Relaxed point defects in ZrTi4C5 (I4/m)

Each is one defect in a periodic cell, named by the atoms that it adds and removes. Nearby atoms may have rearranged, and its site needn't be the most stable one. Unless it was free, the lattice is the bulk crystal's, which may come from another functional.

One interstitial H atom (C10HTi8Zr2), relaxed in r2SCAN with the lattice free:
21
Lattice="3.5143 -3.5114 2.2279 -0.0188 6.9897 -0.0228 -7.0645 13.9837 4.4144" pbc="T T T"
Zr -0.017 6.979 -0.019
C 2.793 -1.364 2.216
Ti 2.115 0.684 2.201
C 1.333 2.773 2.205
C -1.382 4.164 2.168
Ti 0.762 4.873 2.161
Ti -2.208 6.354 2.173
C -0.016 6.989 2.197
C -2.823 8.334 2.198
Ti -0.724 9.082 2.19
H -1.007 4.998 2.845
Zr -0.048 6.967 4.419
Ti -2.847 8.358 4.43
C -0.754 9.132 4.418
C -3.54 10.474 4.422
Ti -4.244 12.582 4.414
C -2.219 13.255 4.411
C -4.91 14.685 4.408
Ti -5.681 16.777 4.397
C -6.358 18.81 4.394
Ti -1.466 11.135 4.491
